Relaxed structures from a DFT study of gaseous SiH2(OMe); name: dihydrido(methoxo)silicon

They can include metastable forms and fragments. An ion may have rearranged or come apart. Learned potentials proposed many of the starting structures.

The neutral form of SiH2(OMe) (1 C, 5 H, 1 O and 1 Si atoms, doublet), relaxed in ωB97X-D3(BJ):
8
pbc="F F F"
Si -0.601 0.478 1.338
H -1.271 -0.858 1.425
H -1.573 1.578 1.572
C 0.72 -0.285 -0.89
O -0.013 0.703 -0.185
H 0.734 -0.005 -1.945
H 0.254 -1.273 -0.791
H 1.75 -0.339 -0.523

The cation of SiH2(OMe) (1 C, 5 H, 1 O and 1 Si atoms, charge +1, singlet), relaxed in ωB97X-D3(BJ):
8
pbc="F F F"
Si -0.801 0.187 1.302
H -1.141 -1.218 1.561
H -1.212 1.299 2.159
C 0.668 -0.105 -1.073
O 0.04 0.577 0.054
H 0.229 0.317 -1.974
H 0.487 -1.177 -1.009
H 1.73 0.12 -1.02

The anion of SiH2(OMe) (1 C, 5 H, 1 O and 1 Si atoms, charge -1, singlet), relaxed in ωB97X-D3(BJ):
8
pbc="F F F"
Si -0.994 1.377 0.469
H -1.991 0.303 -0.062
H -0.739 0.575 1.782
C 0.753 -0.49 -0.438
O 0.421 0.861 -0.414
H 1.668 -0.641 -1.033
H -0.051 -1.1 -0.881
H 0.932 -0.884 0.577
